Relaxed structures from a DFT study of an N dangling bond (backed by three Ga) near the interface of Al2O3 on GaN(0001)

They can include metastable forms and reference structures, such as a clean host or a free molecule. Learned potentials proposed many of the starting structures, and made any amorphous part.

A reaction's end (Al52Ga75H5N75O79, charge +1), relaxed in r2SCAN:
286
Lattice="11.4785 0 0 -0.4415 11.47 0 -0.3313 -0.3754 23.6772" pbc="T T T"
N 7.859 5.503 0.034
N 0.786 10.088 0.021
N 8.729 2.456 0.113
N 2.518 4.008 0.083
N 10.944 4.786 0.118
N 6.962 8.562 0.141
N 0.328 1.69 0.19
N 4.749 6.263 0.17
N 3.905 9.354 0.235
N 6.549 0.18 0.285
N 1.682 7.062 0.252
N 10.043 7.836 0.288
N 9.141 10.889 0.275
Ga 5.158 1.497 0.697
Ga 2.141 2.205 0.723
Ga 7.35 3.744 0.682
Ga 10.465 3.013 0.773
Ga 4.306 4.469 0.761
Ga 1.212 5.244 0.807
Ga 9.573 6.007 0.808
Ga 6.557 6.755 0.777
Ga 3.476 7.551 0.849
Ga 0.338 8.357 0.835
Ga 2.531 10.627 0.76
Ga 10.955 11.338 0.794
Ga 8.319 0.743 0.894
Ga 8.685 9.084 0.892
Ga 5.68 9.824 0.859
N 5.183 1.446 2.671
N 2.108 2.206 2.679
N 10.499 2.976 2.72
N 7.393 3.733 2.674
N 4.305 4.492 2.715
N 1.224 5.266 2.743
N 6.53 6.793 2.731
N 2.537 10.626 2.711
N 10.952 11.376 2.733
N 8.295 0.697 2.804
N 9.611 6.018 2.752
N 3.435 7.56 2.77
N 0.354 8.334 2.765
N 8.723 9.094 2.809
N 5.65 9.858 2.78
Ga 5.639 3.221 3.343
Ga 6.509 0.191 3.383
Ga 3.428 0.941 3.353
Ga 0.348 1.7 3.365
Ga 8.728 2.495 3.385
Ga 2.545 3.982 3.369
Ga 10.94 4.752 3.393
Ga 7.84 5.503 3.365
Ga 4.765 6.273 3.37
Ga 1.667 7.045 3.404
Ga 10.059 7.805 3.395
Ga 6.96 8.569 3.42
Ga 3.866 9.359 3.382
Ga 0.791 10.115 3.408
Ga 9.184 10.884 3.413
N 6.518 0.185 5.324
N 3.423 0.939 5.305
N 0.346 1.694 5.318
N 8.741 2.475 5.333
N 5.644 3.227 5.296
N 2.539 3.986 5.321
N 10.943 4.75 5.342
N 7.85 5.518 5.312
N 4.761 6.291 5.316
N 1.663 7.044 5.345
N 10.064 7.809 5.34
N 3.866 9.359 5.327
N 0.783 10.108 5.346
N 6.969 8.589 5.354
N 9.188 10.882 5.353
Ga 4.314 4.501 5.932
Ga 11.393 -0.081 6
Ga 8.291 0.684 5.967
Ga 5.185 1.451 5.954
Ga 2.103 2.204 5.978
Ga 10.51 2.965 5.986
Ga 7.407 3.741 5.958
Ga 1.224 5.262 5.994
Ga 9.612 6.025 5.969
Ga 6.532 6.795 5.955
Ga 3.432 7.568 5.955
Ga 0.345 8.323 5.992
Ga 8.75 9.093 5.981
Ga 5.635 9.872 5.964
Ga 2.544 10.632 5.979
N 8.297 0.672 7.916
N 5.175 1.456 7.896
N 2.097 2.204 7.936
N 10.521 2.954 7.944
N 7.417 3.741 7.904
N 4.314 4.513 7.872
N 9.611 6.023 7.917
N 6.545 6.813 7.895
N 3.428 7.575 7.901
N 0.35 8.316 7.942
N 8.771 9.094 7.926
N 5.635 9.884 7.908
N 2.534 10.633 7.924
N -0.072 -0.091 7.952
N 1.219 5.262 7.961
Ga 8.739 2.454 8.544
Ga 5.637 3.239 8.506
Ga 2.573 3.981 8.545
Ga 4.771 6.301 8.486
Ga 6.984 8.616 8.508
Ga 3.864 9.366 8.536
Ga 6.514 0.209 8.55
Ga 3.424 0.937 8.583
Ga 0.352 1.673 8.632
Ga 10.907 4.75 8.579
Ga 7.847 5.528 8.556
Ga 1.679 7.058 8.575
Ga 10.069 7.79 8.586
Ga 0.792 10.087 8.613
Ga 9.196 10.884 8.58
N 5.636 3.263 10.431
N 4.786 6.324 10.407
N 7 8.664 10.438
N 6.491 0.258 10.495
N 3.4 0.935 10.537
N 8.742 2.456 10.482
N 2.603 3.982 10.507
N 7.822 5.534 10.517
N 10.076 7.757 10.541
N 3.855 9.379 10.476
N 9.22 10.894 10.527
N 0.349 1.643 10.628
N 10.88 4.747 10.553
N 1.699 7.035 10.559
N 0.804 10.027 10.578
Ga 7.397 3.724 11.05
Ga 1.227 5.222 11.002
Ga 5.644 9.924 11.024
Ga 10.476 2.933 11.138
Ga 4.38 4.563 11.069
Ga 6.518 6.868 11.054
Ga 3.493 7.589 11.076
Ga 8.78 9.115 11.085
Ga 8.28 0.674 11.177
Ga 5.15 1.53 11.16
Ga 2.125 2.222 11.204
Ga 0.345 8.245 11.247
Ga 2.541 10.621 11.195
Ga 9.541 6.022 11.266
Ga -0.507 11.281 11.293
H 8.306 0.626 12.712
O 1.094 5.047 12.837
O 6.602 7.374 12.823
O 5.383 9.983 12.842
O 4.796 1.955 12.933
O 7.323 3.387 12.88
O 4.766 4.784 12.917
O 3.888 7.496 12.877
O 9.086 8.977 12.919
O 1.823 2.48 13.046
O 10.391 3.016 13.079
O 9.045 6.139 13.131
O -0.236 10.731 13.095
O 2.577 10.861 13.084
O 0.233 7.881 13.168
Al 8.157 7.681 13.646
Al 5.609 3.322 13.733
Al 0.495 3.61 13.788
Al 5.317 8.363 13.761
Al 8.732 2.908 13.883
Al 4.017 6.067 13.921
Al 0.831 6.397 13.931
Al 4.209 10.876 13.869
Al 10.583 9.225 14.053
Al 1.148 11.177 14.295
Al 2.822 2.45 14.523
O 8.66 1.337 14.759
O -0.297 5.257 14.832
O 2.414 6.211 14.772
O 6.978 8.615 14.846
Al 9.336 5.739 14.903
O 4.247 9.394 14.886
O 5.533 0.464 14.962
O 4.115 3.617 15.002
O 5.082 6.861 15.06
O 9.66 7.624 15.107
O 0.415 0.81 15.167
O 3.014 0.807 15.219
O 6.647 2.975 15.227
O 8.989 4.014 15.194
O 0.738 9.671 15.241
O 9.455 10.244 15.221
Al 10.148 0.501 15.37
O 1.335 3.181 15.374
Al 7.018 1.166 15.565
O 7.532 5.933 15.65
Al 7.967 9.638 15.936
Al 6.512 7.313 16.11
Al 7.467 4.215 16.29
Al 4.475 0.871 16.413
Al 2.391 6.466 16.524
Al 4.06 9.09 16.546
Al 0.625 1.965 16.639
Al -0.182 5.033 16.63
O 7.246 11.089 16.55
Al 4.348 3.966 16.73
O 2.564 8.203 16.847
O 10.334 1.387 16.876
Al 0.99 9.154 16.893
O 9.721 5.832 16.988
O 0.743 6.426 16.98
Al 9.64 7.619 17.005
O 7.982 8.273 17.084
O 6.112 1.416 17.177
O 3.809 2.371 17.284
O 5.322 8.064 17.331
O 3.93 10.724 17.283
O 5.926 4.521 17.375
O 3.242 5.218 17.43
O -0.057 3.521 17.52
O 10.799 8.901 17.456
O 8.502 3.81 17.78
Al 9.574 2.456 18.026
Al 7.136 0.38 18.059
O 1.523 1.388 18.147
O 1.6 9.889 18.49
Al 9.057 5.357 18.697
O 8.47 1.197 18.766
Al 3.301 2.309 18.974
O 9.716 7.264 19.034
Al 5.067 7.681 19.044
Al 10.237 9.259 19.144
Al 4.015 10.632 19.052
Al 1.497 -0.021 19.228
Al 5.894 4.641 19.197
O 5.832 10.793 19.211
O 2.128 3.676 19.346
O 8.648 10.126 19.34
O -0.648 10.988 19.344
Al 0.299 3.463 19.396
Al 2.929 5.318 19.373
O 4.649 6.019 19.43
O 3.762 8.857 19.426
O 10.561 2.179 19.517
O 10.7 4.962 19.46
O 1.696 6.662 19.495
O 3.455 0.556 19.612
Al 9.841 0.491 19.675
O 4.814 3.265 19.68
O 7.534 5.219 19.708
Al 1.954 8.462 19.66
Al -0.182 6.666 19.822
Al 7.074 9.694 19.828
O 6.487 8.095 19.929
O 0.14 8.52 20.111
O 1.585 -0.255 21.143
O 0.524 3.623 21.314
O 3.048 5.131 21.305
O 9.296 0.622 21.407
O 6.679 1.972 21.377
O 3.373 2.294 21.532
O 5.814 4.752 21.532
O 2.082 8.745 21.463
O 4.055 10.65 21.502
H 4.953 11.014 21.513
Al 5.237 2.934 21.558
O 8.932 3.838 21.577
O 10.782 6.316 21.561
O 7.162 9.804 21.612
Al 3.096 0.522 21.731
Al 7.603 5.14 21.657
O 8.016 6.932 21.72
O 4.832 7.627 21.744
O 9.984 9.264 21.715
Al 0.455 9.604 21.759
Al 8.316 2.111 21.903
Al 2.214 3.66 21.878
Al 10.587 4.511 21.914
Al 6.633 8.074 21.883
Al 4.485 5.873 21.99
Al 9.627 7.523 22.142
Al 3.674 8.929 22.096
Al 8.724 10.478 22.136
H -0.027 1.303 22.845
H 1.347 6.7 22.909
H 6.378 -0.196 22.959
N 5.25 2.868 23.644
N 3.082 0.518 23.664

A reaction's end (Al52Ga75H5N75O79, charge +1), relaxed in r2SCAN:
286
Lattice="11.4785 0 0 -0.4415 11.47 0 -0.3313 -0.3754 23.6772" pbc="T T T"
N 7.856 5.507 0.038
N 0.806 10.093 0.034
N 8.743 2.516 0.092
N 2.531 4.02 0.07
N 10.972 4.774 0.094
N 6.911 8.511 0.133
N 6.545 0.178 0.221
N 0.377 1.737 0.162
N 4.717 6.256 0.151
N 1.678 7.075 0.246
N 3.916 9.369 0.181
N 10.069 7.775 0.272
N 9.212 11.096 0.264
Ga 5.154 1.491 0.672
Ga 2.189 2.22 0.701
Ga 7.341 3.756 0.672
Ga 4.304 4.463 0.749
Ga 2.565 10.632 0.743
Ga 8.245 0.853 0.847
Ga 10.491 3.015 0.759
Ga 1.231 5.251 0.793
Ga 9.596 5.924 0.795
Ga 6.491 6.686 0.769
Ga 3.475 7.58 0.814
Ga 0.351 8.369 0.842
Ga 5.666 9.84 0.832
Ga -0.396 11.416 0.784
Ga 8.568 8.624 0.963
H 9.059 10.459 1.037
N 5.19 1.445 2.659
N 2.118 2.207 2.668
N 10.507 2.974 2.709
N 7.398 3.731 2.67
N 4.309 4.493 2.709
N 1.229 5.268 2.735
N 9.615 6.014 2.744
N 6.53 6.789 2.725
N 3.439 7.567 2.749
N 2.544 10.627 2.704
N 10.96 11.38 2.718
N 8.29 0.697 2.76
N 0.356 8.336 2.767
N 8.722 9.08 2.785
N 5.652 9.86 2.76
Ga 3.436 0.941 3.346
Ga 5.641 3.219 3.336
Ga 6.507 0.192 3.373
Ga 0.361 1.708 3.363
Ga 8.733 2.495 3.376
Ga 2.55 3.982 3.364
Ga 10.95 4.748 3.392
Ga 7.841 5.497 3.366
Ga 4.756 6.273 3.366
Ga 1.679 7.044 3.396
Ga 10.085 7.789 3.415
Ga 6.93 8.57 3.432
Ga 3.866 9.36 3.376
Ga 0.803 10.118 3.405
Ga 9.187 10.902 3.402
N 6.521 0.182 5.314
N 3.426 0.937 5.3
N 0.349 1.692 5.313
N 8.744 2.469 5.323
N 5.645 3.225 5.291
N 2.541 3.985 5.317
N 10.945 4.748 5.338
N 7.851 5.517 5.31
N 4.76 6.291 5.311
N 1.665 7.043 5.339
N 10.064 7.806 5.344
N 3.869 9.357 5.321
N 0.785 10.107 5.341
N 9.186 10.876 5.331
N 6.968 8.588 5.352
Ga 4.316 4.498 5.931
Ga -0.083 -0.083 5.997
Ga 8.289 0.682 5.966
Ga 5.187 1.449 5.953
Ga 2.107 2.202 5.978
Ga 10.512 2.962 5.986
Ga 7.407 3.736 5.957
Ga 1.227 5.261 5.994
Ga 9.612 6.018 5.975
Ga 6.53 6.79 5.96
Ga 3.433 7.568 5.958
Ga 0.351 8.322 5.996
Ga 8.748 9.09 5.984
Ga 5.632 9.873 5.969
Ga 2.547 10.632 5.979
N -0.074 -0.096 7.945
N 8.296 0.668 7.911
N 5.177 1.45 7.894
N 2.097 2.199 7.933
N 10.521 2.951 7.94
N 7.416 3.738 7.9
N 4.315 4.511 7.87
N 9.609 6.02 7.917
N 6.543 6.813 7.896
N 3.427 7.574 7.9
N 0.349 8.313 7.941
N 8.767 9.091 7.923
N 5.633 9.881 7.907
N 2.534 10.629 7.922
N 1.218 5.26 7.959
Ga 8.739 2.451 8.545
Ga 5.636 3.234 8.508
Ga 2.573 3.977 8.546
Ga 4.769 6.3 8.493
Ga 6.979 8.616 8.52
Ga 3.863 9.364 8.545
Ga 6.513 0.204 8.559
Ga 3.424 0.932 8.587
Ga 0.351 1.669 8.633
Ga 10.906 4.747 8.583
Ga 7.844 5.526 8.563
Ga 1.679 7.056 8.58
Ga 10.068 7.787 8.59
Ga 0.792 10.084 8.617
Ga 9.196 10.88 8.584
N 5.633 3.255 10.431
N 4.781 6.322 10.411
N 6.991 8.666 10.448
N 6.49 0.251 10.503
N 3.4 0.928 10.539
N 8.741 2.452 10.479
N 2.601 3.976 10.505
N 7.815 5.533 10.52
N 10.071 7.755 10.54
N 3.854 9.377 10.482
N 9.219 10.888 10.526
N 0.348 1.637 10.626
N 10.877 4.744 10.554
N 1.698 7.031 10.56
N 0.803 10.022 10.578
Ga 1.226 5.217 11.004
Ga 10.475 2.929 11.143
Ga 7.393 3.72 11.052
Ga 4.378 4.559 11.069
Ga 6.511 6.868 11.072
Ga 3.49 7.588 11.089
Ga 8.775 9.111 11.093
Ga 5.635 9.923 11.06
Ga 8.281 0.67 11.181
Ga 5.149 1.522 11.17
Ga 2.125 2.215 11.208
Ga 2.539 10.615 11.21
Ga 9.536 6.021 11.274
Ga 0.34 8.24 11.253
Ga -0.509 11.274 11.299
H 8.316 0.615 12.714
O 1.101 5.035 12.835
O 6.584 7.387 12.835
O 4.796 1.936 12.944
O 7.319 3.373 12.876
O 4.774 4.782 12.911
O 3.88 7.508 12.889
O 9.076 8.969 12.923
O 5.342 9.997 12.875
O 1.832 2.46 13.048
O 10.393 3.008 13.079
O 9.032 6.135 13.13
O -0.247 10.718 13.095
O 2.56 10.847 13.094
O 0.225 7.864 13.162
Al 5.603 3.314 13.739
Al 8.141 7.678 13.66
Al 0.505 3.598 13.788
Al 5.295 8.382 13.803
Al 8.729 2.905 13.884
Al 4.025 6.065 13.917
Al 0.837 6.387 13.932
Al 4.175 10.897 13.929
Al 10.572 9.212 14.065
Al 1.134 11.153 14.305
Al 2.834 2.414 14.532
O 8.649 1.335 14.755
O -0.294 5.243 14.822
O 2.423 6.205 14.76
Al 9.338 5.737 14.903
O 6.965 8.621 14.856
O 5.529 0.471 15.013
O 4.11 3.613 14.989
O 4.249 9.423 14.967
O 5.08 6.857 15.063
O 9.648 7.622 15.102
O 0.412 0.795 15.173
O 3.032 0.762 15.229
O 6.642 2.984 15.227
O 8.978 4.018 15.187
O 0.715 9.64 15.233
O 9.442 10.246 15.22
Al 10.14 0.504 15.369
O 1.346 3.162 15.366
Al 7.017 1.18 15.589
O 7.533 5.945 15.655
Al 7.956 9.645 15.942
Al 6.499 7.319 16.122
Al 7.461 4.224 16.286
Al 4.491 0.847 16.493
Al 2.417 6.498 16.506
Al 0.616 1.977 16.632
Al -0.161 5.059 16.622
O 7.25 11.097 16.563
Al 4.341 3.973 16.716
Al 4.068 9.164 16.654
O 10.321 1.432 16.852
O 0.746 6.484 16.914
O 2.583 8.223 16.851
Al 0.98 9.116 16.887
O 9.731 5.825 16.974
Al 9.621 7.611 17.008
O 7.974 8.281 17.091
O 6.139 1.448 17.207
O 3.81 2.379 17.274
O 5.327 8.063 17.348
O 5.917 4.535 17.361
O 3.232 5.225 17.417
O 10.773 8.898 17.435
O -0.03 3.554 17.515
O 3.971 10.759 17.459
O 8.494 3.817 17.779
Al 9.551 2.455 18.03
Al 7.135 0.375 18.077
O 1.503 1.409 18.127
O 1.553 9.865 18.48
Al 9.059 5.359 18.695
O 8.486 1.181 18.772
Al 3.286 2.326 18.955
O 9.7 7.228 19.018
Al 5.064 7.682 19.056
Al 10.267 9.303 19.107
Al 1.523 -0.012 19.207
Al 5.885 4.641 19.18
O 2.129 3.685 19.343
O 5.9 10.802 19.257
O -0.637 11.024 19.304
Al 0.306 3.46 19.379
Al 2.918 5.329 19.36
O 4.644 6.017 19.431
O 3.744 8.819 19.433
O 8.685 10.116 19.415
Al 4.083 10.661 19.351
O 10.55 2.197 19.515
O 10.696 4.953 19.481
O 1.667 6.656 19.459
O 3.387 0.612 19.604
Al 1.939 8.456 19.649
Al 9.858 0.503 19.688
O 4.804 3.277 19.668
O 7.524 5.216 19.703
Al -0.192 6.67 19.81
O 6.491 8.098 19.939
Al 7.098 9.696 19.875
O 0.103 8.521 20.098
O 1.572 -0.272 21.142
O 6.726 2.085 21.344
O 0.538 3.601 21.308
O 3.027 5.142 21.292
O 3.978 10.631 21.326
O 9.317 0.626 21.431
Al 5.233 2.942 21.539
O 5.799 4.774 21.542
O 2.037 8.654 21.474
O 3.406 2.291 21.556
O 8.956 3.869 21.57
Al 7.594 5.13 21.629
O 10.805 6.325 21.559
Al 3.164 0.465 21.667
O 8.02 6.919 21.728
O 4.82 7.641 21.742
O 7.222 9.747 21.662
O 10.019 9.258 21.793
Al 0.478 9.593 21.756
Al 8.345 2.148 21.88
Al 2.233 3.645 21.856
Al 10.613 4.52 21.875
Al 6.616 8.049 21.857
Al 4.461 5.895 21.96
Al 3.664 9.01 21.999
Al 9.635 7.515 22.117
Al 8.751 10.463 22.122
H 0.03 1.342 22.818
H 6.239 -0.224 22.877
H 1.343 6.728 22.903
N 3.096 0.516 23.648
N 5.259 2.868 23.65

A reaction's end (Al52Ga75H5N75O79, charge +1), relaxed in r2SCAN:
286
Lattice="11.4785 0 0 -0.4415 11.47 0 -0.3313 -0.3754 23.6772" pbc="T T T"
N 7.872 5.504 0.033
N 0.794 10.088 0.033
N 8.737 2.457 0.11
N 2.531 4.001 0.085
N 10.959 4.786 0.117
N 6.968 8.559 0.147
N 6.545 0.168 0.227
N 0.338 1.688 0.19
N 4.757 6.262 0.163
N 1.689 7.061 0.248
N 3.909 9.364 0.189
N 10.051 7.836 0.288
N 9.159 10.89 0.284
Ga 5.161 1.471 0.674
Ga 2.161 2.19 0.714
Ga 7.365 3.755 0.69
Ga 4.322 4.466 0.743
Ga 2.546 10.623 0.749
Ga 10.492 3.015 0.785
Ga 1.23 5.246 0.808
Ga 9.588 6.011 0.809
Ga 6.561 6.758 0.775
Ga 3.485 7.571 0.821
Ga 0.348 8.358 0.837
Ga 5.67 9.822 0.838
Ga 10.972 11.335 0.804
Ga 8.302 0.72 0.862
Ga 8.689 9.082 0.892
N 5.191 1.444 2.653
N 2.116 2.2 2.674
N 10.505 2.972 2.722
N 7.399 3.729 2.668
N 4.318 4.483 2.698
N 1.233 5.263 2.743
N 6.537 6.788 2.728
N 2.544 10.621 2.707
N 10.958 11.375 2.74
N 8.292 0.693 2.778
N 9.619 6.015 2.752
N 3.442 7.56 2.753
N 0.359 8.331 2.767
N 8.727 9.091 2.809
N 5.652 9.854 2.766
Ga 3.437 0.934 3.347
Ga 5.645 3.212 3.339
Ga 6.511 0.184 3.374
Ga 0.358 1.695 3.368
Ga 8.731 2.484 3.378
Ga 2.555 3.975 3.361
Ga 10.948 4.751 3.396
Ga 7.846 5.502 3.366
Ga 4.768 6.27 3.358
Ga 1.678 7.044 3.399
Ga 10.065 7.804 3.397
Ga 6.961 8.568 3.413
Ga 3.872 9.355 3.378
Ga 0.8 10.112 3.409
Ga 9.185 10.883 3.407
N 6.521 0.18 5.317
N 3.429 0.934 5.301
N 0.351 1.691 5.319
N 8.744 2.468 5.326
N 5.647 3.221 5.292
N 2.546 3.981 5.316
N 10.947 4.746 5.343
N 7.853 5.513 5.311
N 4.762 6.285 5.307
N 1.667 7.039 5.342
N 10.067 7.805 5.342
N 6.97 8.585 5.35
N 3.869 9.354 5.324
N 0.788 10.104 5.348
N 9.188 10.88 5.348
Ga 4.319 4.496 5.931
Ga -0.084 -0.086 6
Ga 8.291 0.679 5.968
Ga 5.189 1.444 5.955
Ga 2.109 2.199 5.978
Ga 10.513 2.96 5.986
Ga 7.41 3.735 5.957
Ga 1.23 5.257 5.992
Ga 9.615 6.021 5.97
Ga 6.533 6.791 5.953
Ga 3.436 7.564 5.955
Ga 0.349 8.319 5.993
Ga 8.75 9.089 5.98
Ga 5.636 9.867 5.964
Ga 2.549 10.627 5.98
N 8.295 0.667 7.917
N 5.177 1.448 7.899
N 2.1 2.197 7.936
N 10.521 2.948 7.944
N 7.417 3.735 7.902
N 4.315 4.507 7.871
N 9.61 6.018 7.917
N 6.543 6.809 7.894
N 3.429 7.571 7.901
N 0.35 8.311 7.944
N 8.768 9.088 7.926
N 5.633 9.879 7.909
N 2.536 10.627 7.927
N -0.071 -0.097 7.953
N 1.221 5.256 7.96
Ga 8.739 2.449 8.545
Ga 5.637 3.231 8.508
Ga 2.574 3.974 8.547
Ga 4.77 6.297 8.489
Ga 6.981 8.612 8.514
Ga 3.865 9.361 8.545
Ga 6.514 0.2 8.559
Ga 3.425 0.93 8.59
Ga 0.354 1.667 8.633
Ga 10.908 4.745 8.579
Ga 7.845 5.524 8.557
Ga 1.68 7.053 8.577
Ga 10.069 7.785 8.586
Ga 0.794 10.082 8.617
Ga 9.196 10.878 8.581
N 5.634 3.253 10.433
N 4.78 6.319 10.41
N 6.992 8.66 10.446
N 6.489 0.246 10.507
N 3.399 0.927 10.547
N 8.74 2.451 10.483
N 2.6 3.972 10.51
N 7.816 5.53 10.518
N 10.072 7.752 10.54
N 3.853 9.374 10.487
N 9.219 10.887 10.528
N 0.35 1.637 10.632
N 10.877 4.742 10.554
N 1.697 7.028 10.561
N 0.804 10.021 10.583
Ga 1.225 5.215 11.002
Ga 10.476 2.928 11.137
Ga 7.393 3.718 11.053
Ga 4.377 4.556 11.067
Ga 6.511 6.863 11.062
Ga 3.489 7.583 11.088
Ga 8.775 9.109 11.087
Ga 5.637 9.916 11.054
Ga 8.281 0.667 11.18
Ga 5.15 1.52 11.171
Ga 2.126 2.214 11.218
Ga 0.341 8.239 11.247
Ga 2.54 10.615 11.214
Ga 9.536 6.017 11.267
Ga -0.509 11.275 11.297
H 8.316 0.622 12.715
O 1.1 5.035 12.838
O 6.58 7.37 12.829
O 4.805 1.938 12.945
O 7.318 3.38 12.883
O 4.762 4.778 12.912
O 3.868 7.494 12.894
O 9.074 8.964 12.92
O 5.349 9.972 12.874
O 1.825 2.462 13.066
O 10.391 3.01 13.079
O 9.031 6.128 13.131
O -0.246 10.726 13.098
O 2.564 10.855 13.108
O 0.224 7.87 13.166
Al 8.139 7.668 13.646
Al 5.598 3.32 13.732
Al 0.495 3.601 13.79
Al 5.292 8.355 13.797
Al 8.734 2.904 13.875
Al 4.005 6.051 13.925
Al 0.828 6.388 13.929
Al 4.185 10.863 13.92
Al 10.573 9.215 14.053
Al 1.127 11.171 14.308
Al 2.812 2.429 14.558
O 8.642 1.343 14.764
O -0.304 5.247 14.823
O 2.404 6.205 14.776
O 6.962 8.6 14.849
Al 9.328 5.733 14.905
O 5.508 0.458 15.009
O 4.09 3.628 14.997
O 4.247 9.399 14.968
O 5.073 6.838 15.064
O 9.645 7.616 15.106
O 0.381 0.806 15.18
O 6.617 2.983 15.236
O 8.976 4.006 15.193
O 0.718 9.663 15.242
O 9.443 10.233 15.211
O 2.996 0.784 15.264
Al 10.115 0.488 15.383
O 1.317 3.171 15.39
Al 6.999 1.181 15.569
O 7.523 5.93 15.653
Al 7.965 9.613 15.925
Al 6.492 7.303 16.119
Al 7.456 4.216 16.287
Al 4.478 0.836 16.491
Al 2.394 6.479 16.525
O 7.263 11.077 16.53
Al 0.593 1.952 16.643
Al -0.181 5.02 16.618
Al 4.345 3.977 16.719
Al 4.053 9.139 16.653
O 10.293 1.354 16.909
O 2.554 8.211 16.859
Al 0.979 9.153 16.896
O 9.72 5.814 16.972
O 0.744 6.409 16.979
Al 9.624 7.602 17.009
O 7.97 8.263 17.086
O 6.142 1.417 17.202
O 3.826 2.381 17.288
O 5.316 8.043 17.349
O 5.918 4.529 17.378
O 3.243 5.225 17.432
O 10.779 8.889 17.438
O -0.1 3.506 17.518
O 3.967 10.741 17.452
O 8.479 3.815 17.787
Al 7.153 0.326 18.033
Al 9.555 2.468 18.031
O 1.499 1.413 18.145
O 1.561 9.879 18.488
Al 9.057 5.364 18.696
O 8.414 1.224 18.819
Al 3.26 2.305 18.949
O 9.693 7.227 19.013
Al 5.065 7.672 19.064
Al 10.257 9.29 19.116
Al 1.515 -0.016 19.229
Al 5.893 4.648 19.191
O 2.128 3.682 19.338
O 8.661 10.14 19.321
Al 4.072 10.647 19.342
O 5.897 10.816 19.258
O -0.643 11.012 19.317
Al 0.293 3.454 19.392
Al 2.915 5.329 19.368
O 4.649 6.002 19.446
O 3.743 8.81 19.425
O 10.53 2.187 19.53
O 10.697 4.951 19.469
O 1.68 6.646 19.49
O 3.391 0.607 19.604
Al 9.839 0.487 19.656
O 4.871 3.224 19.704
O 7.533 5.2 19.725
Al 1.939 8.452 19.654
Al -0.192 6.666 19.807
O 6.493 8.095 19.934
Al 7.102 9.686 19.855
O 0.114 8.505 20.077
H 6.839 1.85 20.321
O 1.568 -0.268 21.145
O 6.774 2.067 21.266
O 0.53 3.612 21.312
O 3.062 5.108 21.304
O 3.981 10.632 21.324
O 9.313 0.624 21.409
O 2.04 8.668 21.471
O 3.39 2.289 21.556
Al 5.155 3 21.584
O 8.96 3.855 21.582
O 5.814 4.761 21.553
O 10.788 6.325 21.557
O 7.235 9.773 21.624
Al 3.156 0.453 21.685
Al 7.606 5.161 21.664
O 8.023 6.937 21.722
O 4.829 7.648 21.741
O 10.018 9.267 21.725
Al 0.472 9.595 21.767
Al 8.48 2.146 21.946
Al 2.217 3.643 21.884
Al 10.618 4.536 21.913
Al 6.629 8.082 21.892
Al 4.478 5.907 21.981
Al 3.664 9.011 22.015
Al 9.635 7.532 22.142
Al 8.761 10.47 22.15
H 0 1.29 22.846
H 6.247 -0.273 22.886
H 1.352 6.715 22.905
N 5.288 2.848 23.597
N 3.094 0.51 23.65
